Relaxed structures from a DFT study of As on B's site at the intrinsic stacking fault on (111) in BN (F-43m)

They can include metastable forms and reference structures, such as a clean host or a free molecule. Learned potentials proposed many of the starting structures, and made any amorphous part.

A guest at one site (AsB131N132), relaxed in r2SCAN:
264
Lattice="7.6573 -4.4209 0 0 8.8419 0 0 0 22.9619" pbc="T T T"
N 7.653 -4.419 1.551
N 3.825 -2.209 1.55
N 6.377 -2.209 1.551
N 2.549 0.002 1.551
N 5.102 0.001 1.55
N 7.653 0.003 1.551
N 1.272 2.212 1.551
N 3.824 2.212 1.552
N 6.377 2.212 1.551
N 2.549 4.423 1.551
N 5.1 4.422 1.551
N 1.273 6.634 1.552
B 5.102 -2.946 2.069
B 7.654 -2.946 2.069
B 1.273 -0.735 2.07
B 3.826 -0.736 2.069
B 6.378 -0.735 2.069
B 2.549 1.475 2.07
B 5.102 1.475 2.069
B 7.654 1.475 2.069
B 1.273 3.686 2.069
B 3.825 3.685 2.069
B 6.378 3.685 2.069
B 2.55 5.896 2.069
N 5.105 -2.948 3.628
N 1.276 -0.737 3.628
N 3.829 -0.737 3.628
N 6.381 -0.737 3.628
N 0 1.473 3.628
N 2.552 1.473 3.628
N 5.104 1.473 3.628
N 1.276 3.684 3.628
N 3.828 3.684 3.628
N 6.381 3.684 3.628
N 0 5.895 3.628
N 2.552 5.895 3.628
B 6.382 -3.685 4.146
B 2.553 -1.474 4.146
B 5.106 -1.475 4.146
B 1.277 0.736 4.147
B 3.829 0.736 4.146
B 6.382 0.736 4.146
B 0.001 2.946 4.146
B 2.553 2.946 4.146
B 5.105 2.947 4.146
B 1.277 5.157 4.146
B 3.829 5.157 4.146
B 0.001 7.368 4.146
N 6.385 -3.686 5.705
N 2.556 -1.476 5.705
N 5.109 -1.476 5.705
N 1.279 0.735 5.706
N 3.832 0.734 5.705
N 6.384 0.735 5.704
N 0.003 2.945 5.705
N 2.555 2.945 5.705
N 5.108 2.945 5.704
N 1.279 5.156 5.704
N 3.832 5.156 5.704
N 0.003 7.366 5.705
B 3.833 -2.214 6.223
B 6.386 -2.213 6.223
B 0.004 -0.002 6.224
B 2.557 -0.003 6.224
B 5.109 -0.003 6.223
B 1.28 2.207 6.224
B 3.833 2.208 6.223
B 6.385 2.208 6.222
B 0.003 4.418 6.222
B 2.556 4.418 6.222
B 5.109 4.419 6.222
B 1.28 6.629 6.223
N 6.389 -2.215 7.784
N 0.006 -0.004 7.783
N 2.559 -0.004 7.783
N 5.113 -0.004 7.782
N 1.282 2.206 7.783
N 3.836 2.207 7.782
N 6.388 2.207 7.78
N 0.005 4.416 7.779
N 2.559 4.416 7.78
N 5.112 4.418 7.779
N 1.283 6.627 7.782
N 3.836 6.626 7.782
B 5.113 -2.952 8.301
B 1.284 -0.741 8.302
B 3.838 -0.743 8.299
B 6.389 -0.742 8.301
B 0.008 1.468 8.303
B 2.56 1.469 8.302
B 5.114 1.47 8.299
B 1.281 3.68 8.298
B 3.838 3.681 8.297
B 6.386 3.681 8.298
B 0.007 5.888 8.297
B 2.56 5.888 8.299
N 5.117 -2.953 9.862
N 3.842 -0.745 9.854
N 6.392 -0.745 9.862
N 0.012 1.467 9.867
N 2.564 1.47 9.86
N 5.118 1.468 9.856
N 1.282 3.682 9.854
N 3.842 3.683 9.853
N 6.386 3.68 9.854
N 0.007 5.883 9.853
N 2.563 5.885 9.856
N 1.285 8.097 9.86
B 6.392 -3.691 10.387
B 5.118 -1.481 10.386
B 1.29 0.728 10.391
B 3.848 0.728 10.374
B 6.392 0.726 10.383
B 0.011 2.94 10.387
B 5.113 2.941 10.382
B 7.653 2.932 10.369
B 2.563 2.958 10.369
B 1.285 5.153 10.382
B 3.843 5.154 10.383
B 2.569 7.355 10.374
N 3.861 0.729 11.934
N 7.639 2.917 11.92
N 2.57 2.977 11.92
N 2.575 7.344 11.934
N 6.396 -3.692 11.966
N 5.119 -1.483 11.962
N 1.3 0.722 11.978
N 6.394 0.718 11.958
N 0.014 2.938 11.966
N 5.116 2.942 11.962
N 1.286 5.151 11.962
N 3.851 5.156 11.958
B 2.626 1.526 12.43
B 1.267 8.014 12.43
B 5.121 -2.949 12.496
B 6.39 -0.75 12.496
B 3.838 -0.743 12.479
B 0.018 1.463 12.485
B 5.13 1.464 12.489
B 1.289 3.682 12.484
B 3.852 3.698 12.486
B 6.389 3.674 12.484
B 0 5.867 12.486
B 2.573 5.877 12.489
N 2.8 1.695 13.905
N 1.208 7.779 13.905
N 5.122 -2.942 14.08
N 7.64 -2.938 14.072
N 6.385 -0.755 14.08
N 3.83 -0.738 14.052
N 7.637 1.404 14.076
N 5.158 1.466 14.073
N 1.293 3.681 14.07
N 3.879 3.736 14.076
N 6.391 3.671 14.07
N 2.586 5.852 14.073
B 5.109 -1.476 14.601
B 6.389 0.707 14.607
B 3.878 0.761 14.581
B 7.622 2.858 14.572
B 0.011 2.954 14.617
B 2.612 3.022 14.573
B 5.123 2.95 14.602
B 1.282 5.14 14.602
B 6.38 5.145 14.617
B 3.858 5.165 14.607
B 2.556 7.312 14.581
As 1.536 0.587 14.715
N 5.09 -1.466 16.172
N 7.643 -1.457 16.188
N 6.374 0.738 16.178
N 3.823 0.756 16.177
N 2.546 2.948 16.171
N 5.102 2.953 16.172
N 7.653 2.952 16.171
N 1.27 5.157 16.172
N 3.823 5.163 16.178
N 6.359 5.161 16.188
N 2.532 7.363 16.177
N 1.161 0.803 16.51
B 6.364 -2.201 16.704
B 2.539 0.007 16.744
B 5.095 0.009 16.701
B 7.646 0.012 16.704
B 3.823 2.218 16.7
B 6.372 2.214 16.698
B 2.545 4.426 16.698
B 5.088 4.425 16.704
B 1.266 6.632 16.7
B 3.815 6.635 16.701
B 1.237 2.26 16.793
B 7.595 4.43 16.793
N 3.819 -2.204 18.267
N 6.369 -2.204 18.27
N 2.553 -0.001 18.303
N 5.094 0.004 18.267
N 7.647 0.012 18.272
N 3.817 2.218 18.268
N 6.366 2.214 18.268
N 1.266 2.257 18.33
N 2.542 4.431 18.268
N 5.089 4.424 18.272
N 7.612 4.406 18.33
N 1.264 6.637 18.268
B 7.639 -2.937 18.818
B 3.822 -0.734 18.802
B 6.371 -0.729 18.789
B 2.546 1.487 18.81
B 5.093 1.477 18.787
B 7.644 1.482 18.79
B 1.267 3.71 18.818
B 3.815 3.691 18.79
B 6.354 3.679 18.818
B 2.543 5.903 18.787
B 5.092 5.899 18.789
B 1.261 8.104 18.81
N 7.644 -2.94 20.368
N 3.824 -0.735 20.36
N 6.372 -0.731 20.353
N 2.545 1.481 20.364
N 5.094 1.477 20.353
N 7.646 1.481 20.354
N 1.266 3.702 20.37
N 3.816 3.689 20.354
N 6.36 3.683 20.37
N 2.543 5.902 20.353
N 5.095 5.899 20.353
N 1.266 8.107 20.364
B 2.545 -1.47 20.877
B 5.098 -1.47 20.875
B 7.647 -1.464 20.88
B 1.267 0.742 20.88
B 3.822 0.74 20.877
B 6.371 0.742 20.872
B 5.09 2.949 20.88
B 2.543 2.956 20.88
B 7.645 2.95 20.88
B 1.267 5.169 20.88
B 3.819 5.163 20.872
B 6.367 5.161 20.88
N 2.547 -1.47 22.436
N 5.1 -1.471 22.435
N 7.65 -1.468 22.438
N 1.269 0.74 22.437
N 3.823 0.74 22.436
N 6.374 0.741 22.433
N 5.094 2.949 22.438
N 2.545 2.952 22.438
N 7.649 2.95 22.438
N 1.269 5.166 22.438
N 3.821 5.161 22.433
N 6.372 5.161 22.438
B 3.823 -2.208 22.953
B 6.375 -2.207 22.955
B 2.547 0.003 22.954
B 5.099 0.003 22.953
B 7.651 0.005 22.954
B 1.27 2.215 22.955
B 3.822 2.213 22.956
B 6.373 2.213 22.954
B 2.546 4.426 22.954
B 5.097 4.423 22.954
B 7.65 4.424 22.955
B 1.27 6.636 22.956

A guest at one site (AsB131N132), relaxed in r2SCAN:
264
Lattice="7.6573 -4.4209 0 0 8.8419 0 0 0 22.9619" pbc="T T T"
N 6.38 -2.21 1.536
N 0.002 0.001 1.535
N 2.553 0 1.537
N 5.104 0.001 1.535
N 1.277 2.21 1.537
N 3.829 2.21 1.537
N 6.382 2.211 1.536
N -0.001 4.421 1.536
N 2.553 4.419 1.535
N 5.106 4.421 1.536
N 1.277 6.63 1.536
N 3.829 6.63 1.536
B 5.105 -2.948 2.057
B 1.277 -0.738 2.056
B 3.828 -0.738 2.056
B 6.378 -0.735 2.055
B 0 1.475 2.056
B 2.553 1.473 2.06
B 5.105 1.475 2.056
B 1.275 3.684 2.056
B 3.83 3.684 2.056
B 6.384 3.686 2.055
B 0 5.894 2.057
B 2.553 5.891 2.055
N 5.105 -2.948 3.62
N 7.656 -2.945 3.616
N 3.828 -0.74 3.616
N 6.375 -0.733 3.614
N 2.553 1.473 3.625
N 5.107 1.476 3.616
N 1.273 3.684 3.616
N 3.832 3.684 3.616
N 6.388 3.688 3.614
N 0 5.894 3.62
N 2.553 5.887 3.614
N 1.278 8.102 3.616
B 6.384 -3.681 4.139
B 5.101 -1.473 4.139
B 7.647 -1.468 4.132
B 1.27 0.733 4.137
B 3.836 0.733 4.137
B 6.379 0.74 4.139
B 2.553 2.955 4.137
B 5.116 2.953 4.132
B 1.275 5.154 4.139
B 3.83 5.154 4.139
B 0.004 7.369 4.139
B 2.553 7.356 4.132
N 6.384 -3.678 5.705
N 5.098 -1.475 5.705
N 7.634 -1.46 5.684
N 1.258 0.726 5.699
N 3.848 0.726 5.699
N 6.379 0.743 5.705
N 2.553 2.969 5.699
N 5.128 2.961 5.684
N 1.272 5.152 5.705
N 3.833 5.152 5.705
N 2.553 7.341 5.684
N 0.007 7.367 5.705
B 6.366 -2.204 6.223
B 2.553 -0.027 6.211
B 5.106 -0.001 6.225
B 7.645 0.01 6.223
B 1.252 2.224 6.211
B 3.852 2.224 6.211
B 6.396 2.217 6.223
B 2.553 4.422 6.225
B 5.118 4.431 6.223
B 7.657 4.42 6.225
B 1.274 6.615 6.223
B 3.831 6.615 6.223
N 6.326 -2.196 7.798
N 2.553 -0.323 7.816
N 0.016 0.009 7.802
N 5.09 0.009 7.802
N 7.617 0.04 7.798
N 6.437 2.225 7.798
N 0.998 2.371 7.815
N 4.108 2.372 7.816
N 2.553 4.403 7.802
N 5.146 4.461 7.798
N 1.262 6.576 7.798
N 3.844 6.576 7.798
As 2.553 1.473 7.95
B 5.105 -2.948 8.316
B 7.565 -2.917 8.343
B 3.849 -0.832 8.343
B 6.359 -0.724 8.321
B 5.198 1.504 8.343
B 1.204 3.749 8.343
B 3.901 3.749 8.343
B 6.404 3.697 8.321
B 0 5.894 8.316
B 2.553 5.869 8.321
B 1.256 8.009 8.343
N 5.105 -2.948 9.896
N 7.64 -2.946 9.899
N 3.836 -0.753 9.899
N 6.378 -0.735 9.892
N 2.553 1.473 9.909
N 5.123 1.475 9.899
N 1.266 3.698 9.899
N 3.839 3.699 9.899
N 6.385 3.686 9.892
N 0 5.894 9.896
N 2.553 5.89 9.892
N 1.269 8.088 9.899
B 5.11 -1.479 10.426
B 7.65 -1.47 10.421
B 1.264 0.729 10.41
B 3.841 0.729 10.41
B 6.388 0.735 10.425
B 7.653 2.942 10.425
B 2.553 2.961 10.41
B 5.112 2.951 10.421
B 1.274 5.164 10.425
B 3.831 5.164 10.425
B 6.375 5.156 10.425
B 2.553 7.36 10.421
N 5.108 -1.475 11.997
N 7.656 -1.473 11.994
N 1.274 0.735 11.987
N 3.832 0.735 11.987
N 6.384 0.735 11.997
N 5.107 2.948 11.994
N 7.655 2.946 11.997
N 2.553 2.95 11.987
N 1.277 5.16 11.997
N 3.829 5.16 11.997
N 6.379 5.156 11.997
N 2.553 7.366 11.994
B 5.105 -2.948 12.525
B 7.656 -2.948 12.52
B 3.83 -0.738 12.52
B 6.382 -0.737 12.525
B 2.553 1.473 12.514
B 5.107 1.473 12.52
B 1.276 3.685 12.52
B 3.83 3.685 12.52
B 6.381 3.684 12.524
B 0 5.894 12.525
B 2.553 5.895 12.524
B 1.275 8.103 12.52
N 5.105 -2.948 14.096
N 1.276 -0.737 14.092
N 3.829 -0.737 14.092
N 6.382 -0.737 14.095
N 0 1.473 14.092
N 2.553 1.473 14.088
N 5.105 1.473 14.092
N 1.277 3.684 14.092
N 3.829 3.684 14.092
N 6.381 3.684 14.095
N 0 5.894 14.096
N 2.553 5.895 14.095
B 6.381 -3.684 14.618
B 2.553 -1.474 14.617
B 5.105 -1.474 14.618
B 1.277 0.737 14.615
B 3.829 0.737 14.615
B 6.381 0.736 14.618
B 0.001 2.947 14.617
B 2.553 2.947 14.615
B 5.105 2.947 14.617
B 1.277 5.157 14.618
B 3.829 5.157 14.618
B 0 7.368 14.618
N 6.382 -3.684 16.176
N 2.553 -1.474 16.176
N 5.105 -1.474 16.176
N 1.277 0.737 16.175
N 3.829 0.737 16.175
N 6.381 0.737 16.176
N 0.001 2.947 16.176
N 2.553 2.947 16.175
N 5.105 2.947 16.176
N 1.277 5.157 16.176
N 3.829 5.157 16.176
N 0.001 7.368 16.176
B 3.829 -2.211 16.696
B 6.381 -2.211 16.696
B 0.001 0 16.696
B 2.553 0 16.696
B 5.105 0 16.696
B 1.277 2.21 16.696
B 3.829 2.21 16.696
B 6.381 2.21 16.696
B 0 4.421 16.696
B 2.553 4.42 16.696
B 5.105 4.421 16.696
B 1.277 6.631 16.696
N 3.829 -2.211 18.257
N 6.381 -2.211 18.257
N 0.001 0 18.257
N 2.553 0 18.256
N 5.105 0 18.257
N 1.277 2.21 18.256
N 3.829 2.21 18.256
N 6.381 2.21 18.257
N 0 4.421 18.257
N 2.553 4.42 18.257
N 5.105 4.421 18.257
N 1.277 6.631 18.257
B 5.105 -2.948 18.777
B 1.277 -0.737 18.777
B 3.829 -0.737 18.777
B 6.381 -0.737 18.777
B 0 1.473 18.777
B 2.553 1.473 18.776
B 5.105 1.473 18.777
B 1.276 3.684 18.777
B 3.829 3.684 18.777
B 6.381 3.684 18.777
B 0 5.894 18.777
B 2.553 5.894 18.777
N 5.105 -2.948 20.337
N 1.277 -0.737 20.337
N 3.829 -0.737 20.337
N 6.381 -0.737 20.337
N 0 1.473 20.337
N 2.553 1.473 20.337
N 5.105 1.473 20.337
N 1.276 3.684 20.337
N 3.829 3.684 20.337
N 6.381 3.684 20.337
N 0 5.894 20.337
N 2.553 5.894 20.337
B 6.381 -3.684 20.857
B 2.553 -1.474 20.857
B 5.105 -1.474 20.857
B 1.277 0.737 20.857
B 3.829 0.737 20.857
B 6.381 0.737 20.857
B 0 2.947 20.857
B 2.553 2.947 20.857
B 5.105 2.947 20.857
B 1.276 5.157 20.857
B 3.829 5.157 20.857
B 0 7.368 20.857
N 6.382 -3.684 22.417
N 2.553 -1.474 22.418
N 5.105 -1.474 22.417
N 1.277 0.737 22.417
N 3.829 0.737 22.417
N 6.381 0.737 22.417
N 0 2.947 22.418
N 2.553 2.947 22.417
N 5.105 2.947 22.418
N 1.276 5.157 22.417
N 3.829 5.157 22.417
N 0.001 7.368 22.417
B 3.829 -2.211 22.938
B 6.381 -2.211 22.938
B 0.001 0 22.937
B 2.553 0 22.938
B 5.105 0 22.937
B 1.277 2.21 22.938
B 3.829 2.21 22.938
B 6.382 2.21 22.938
B 0 4.421 22.938
B 2.553 4.42 22.937
B 5.106 4.421 22.938
B 1.276 6.631 22.938

A guest at one site (AsB131N132), relaxed in r2SCAN:
264
Lattice="7.6573 -4.4209 0 0 8.8419 0 0 0 22.9619" pbc="T T T"
N 6.387 -2.215 1.533
N 0.009 -0.003 1.527
N 2.56 -0.005 1.532
N 5.112 -0.005 1.532
N 1.283 2.206 1.531
N 3.836 2.205 1.532
N 6.388 2.206 1.531
N 0.005 4.416 1.533
N 2.558 4.413 1.527
N 5.112 4.417 1.53
N 1.282 6.625 1.53
N 3.835 6.625 1.531
B 0.007 1.47 2.048
B 1.282 3.678 2.048
B 3.836 3.679 2.047
B 6.393 3.682 2.045
B 2.559 5.883 2.045
B 1.283 8.099 2.047
B 3.837 -0.742 2.051
B 6.388 -0.742 2.053
B 2.56 1.468 2.05
B 5.113 1.467 2.051
B 0.007 5.889 2.051
B 5.112 5.89 2.051
N 3.839 -0.746 3.609
N 6.39 -0.743 3.616
N 0.008 1.47 3.608
N 2.561 1.468 3.61
N 5.116 1.467 3.61
N 1.282 3.677 3.608
N 3.84 3.678 3.605
N 6.4 3.684 3.599
N 0.009 5.888 3.612
N 2.561 5.876 3.599
N 5.114 5.888 3.612
N 1.286 8.096 3.605
B 6.393 -3.686 4.128
B 5.114 -1.481 4.135
B 1.281 0.731 4.122
B 3.838 0.73 4.131
B 6.391 0.731 4.135
B 0.008 2.941 4.132
B 2.559 2.944 4.122
B 5.133 2.95 4.109
B 1.283 5.146 4.128
B 3.839 5.147 4.127
B 2.563 7.341 4.109
B 0.013 7.363 4.127
N 5.151 2.961 5.646
N 2.562 7.319 5.646
N 6.396 -3.682 5.693
N 5.115 -1.482 5.699
N 1.277 0.725 5.68
N 3.834 0.732 5.699
N 6.392 0.731 5.699
N 0.012 2.939 5.699
N 2.562 2.95 5.68
N 1.281 5.142 5.693
N 3.842 5.146 5.694
N 0.016 7.361 5.694
B 2.528 -0.07 6.146
B 3.876 2.265 6.146
B 6.393 -2.213 6.224
B 5.116 -0.008 6.219
B 1.291 2.201 6.209
B 6.403 2.207 6.212
B 0.007 4.41 6.224
B 2.56 4.418 6.216
B 5.129 4.429 6.209
B 1.28 6.604 6.209
B 3.842 6.613 6.212
B 0.005 8.835 6.216
N 2.449 -0.268 7.624
N 4.008 2.432 7.624
N 6.393 -2.207 7.796
N 5.116 -0.008 7.773
N 1.262 2.217 7.787
N 6.413 2.208 7.788
N 0.002 4.407 7.796
N 2.556 4.429 7.788
N 7.651 4.412 7.788
N 5.143 4.465 7.789
N 1.256 6.574 7.789
N 3.845 6.603 7.788
B 7.654 -2.957 8.327
B 5.124 -2.937 8.315
B 3.832 -0.765 8.306
B 6.387 -0.741 8.313
B 5.13 1.484 8.306
B 1.282 3.69 8.327
B 6.387 3.689 8.316
B 3.868 3.768 8.282
B 0 5.871 8.315
B 2.55 5.886 8.316
B 1.223 8.027 8.282
As 2.844 1.304 8.434
N 7.634 -2.943 9.901
N 1.269 -0.73 9.884
N 3.81 -0.748 9.901
N 6.367 -0.73 9.888
N 5.104 1.493 9.901
N 7.648 1.477 9.887
N 1.26 3.7 9.901
N 3.818 3.685 9.884
N 6.374 3.691 9.887
N 2.542 5.896 9.887
N 5.096 5.899 9.887
N 2.439 1.538 10.191
B 5.091 -1.474 10.421
B 7.639 -1.464 10.424
B 6.373 0.747 10.421
B 5.099 2.956 10.421
B 7.646 2.95 10.414
B 1.261 5.17 10.418
B 3.819 5.164 10.414
B 6.362 5.163 10.418
B 2.541 7.367 10.421
B 1.211 0.744 10.502
B 3.821 0.74 10.462
B 2.512 2.999 10.502
N 5.096 -1.469 11.999
N 7.648 -1.469 12.003
N 3.828 0.736 12.034
N 6.372 0.741 11.999
N 7.642 2.949 11.996
N 5.09 2.954 12.002
N 1.263 5.169 11.999
N 3.818 5.168 11.996
N 6.364 5.162 11.999
N 2.538 7.375 12.002
N 1.236 0.724 12.053
N 2.542 2.987 12.053
B 5.093 -2.941 12.525
B 7.634 -2.945 12.547
B 3.82 -0.735 12.537
B 6.371 -0.732 12.527
B 5.098 1.479 12.537
B 7.645 1.479 12.525
B 1.261 3.701 12.547
B 3.822 3.702 12.545
B 6.367 3.688 12.526
B 2.541 5.903 12.526
B 1.256 8.1 12.545
B 2.538 1.481 12.557
N 7.642 -2.94 14.112
N 3.819 -0.736 14.108
N 6.37 -0.732 14.102
N 2.542 1.479 14.116
N 5.098 1.48 14.108
N 7.647 1.478 14.101
N 1.262 3.692 14.112
N 3.824 3.693 14.112
N 6.373 3.689 14.101
N 2.543 5.897 14.101
N 5.095 5.899 14.101
N 1.266 8.103 14.112
B 5.096 -1.471 14.625
B 7.645 -1.467 14.631
B 1.264 0.739 14.632
B 3.822 0.74 14.63
B 6.373 0.741 14.625
B 7.647 2.949 14.627
B 2.544 2.955 14.632
B 5.099 2.953 14.629
B 1.266 5.164 14.627
B 3.821 5.164 14.627
B 6.37 5.162 14.627
B 2.544 7.369 14.629
N 5.099 -1.472 16.184
N 7.65 -1.47 16.187
N 1.269 0.739 16.187
N 3.823 0.739 16.186
N 6.375 0.739 16.184
N 7.649 2.949 16.186
N 2.546 2.951 16.187
N 5.099 2.95 16.186
N 1.27 5.162 16.185
N 3.822 5.162 16.186
N 6.373 5.16 16.185
N 2.546 7.37 16.186
B 3.823 -2.208 16.704
B 6.375 -2.209 16.704
B 2.547 0.001 16.704
B 5.1 0.002 16.703
B 7.651 0.003 16.704
B 1.27 2.213 16.705
B 3.824 2.213 16.704
B 6.375 2.212 16.704
B 2.547 4.425 16.704
B 5.099 4.423 16.704
B 7.65 4.422 16.704
B 1.27 6.634 16.704
N 3.826 -2.21 18.263
N 6.378 -2.21 18.263
N 2.549 0.001 18.262
N 5.102 0 18.262
N 7.654 0.001 18.263
N 1.273 2.211 18.263
N 3.826 2.211 18.262
N 6.378 2.211 18.263
N 2.549 4.422 18.263
N 5.101 4.422 18.263
N 7.654 4.421 18.263
N 1.273 6.632 18.263
B 7.655 -2.947 18.781
B 3.826 -0.737 18.781
B 6.379 -0.737 18.781
B 2.55 1.474 18.78
B 5.103 1.474 18.781
B 7.655 1.474 18.781
B 1.274 3.685 18.781
B 3.826 3.684 18.781
B 6.378 3.684 18.781
B 2.55 5.895 18.781
B 5.102 5.895 18.781
B 1.274 8.105 18.781
N 3.829 -0.738 20.34
N 6.381 -0.738 20.34
N 0 1.472 20.339
N 2.553 1.472 20.339
N 5.105 1.472 20.34
N 1.276 3.683 20.339
N 3.829 3.683 20.339
N 6.381 3.683 20.34
N 0 5.893 20.339
N 2.552 5.893 20.34
N 5.105 5.893 20.339
N 1.276 8.104 20.339
B 5.106 -1.475 20.858
B 1.277 0.735 20.857
B 3.83 0.735 20.858
B 6.382 0.735 20.858
B 0.001 2.946 20.858
B 2.553 2.945 20.857
B 5.106 2.946 20.858
B 1.277 5.156 20.857
B 3.829 5.156 20.857
B 6.382 5.156 20.857
B 0.001 7.367 20.857
B 2.553 7.367 20.858
N 6.385 -3.687 22.416
N 5.108 -1.477 22.417
N 1.28 0.734 22.415
N 3.832 0.733 22.417
N 6.384 0.734 22.417
N 0.003 2.944 22.417
N 2.556 2.943 22.415
N 5.108 2.944 22.417
N 1.279 5.154 22.416
N 3.832 5.155 22.416
N 0.003 7.365 22.416
N 2.556 7.365 22.417
B 6.385 -2.214 22.935
B 0.005 -0.003 22.933
B 2.557 -0.004 22.935
B 5.109 -0.004 22.935
B 1.281 2.207 22.934
B 3.833 2.206 22.935
B 6.385 2.207 22.935
B 0.003 4.417 22.935
B 2.556 4.416 22.933
B 5.109 4.418 22.934
B 1.28 6.627 22.934
B 3.833 6.628 22.935
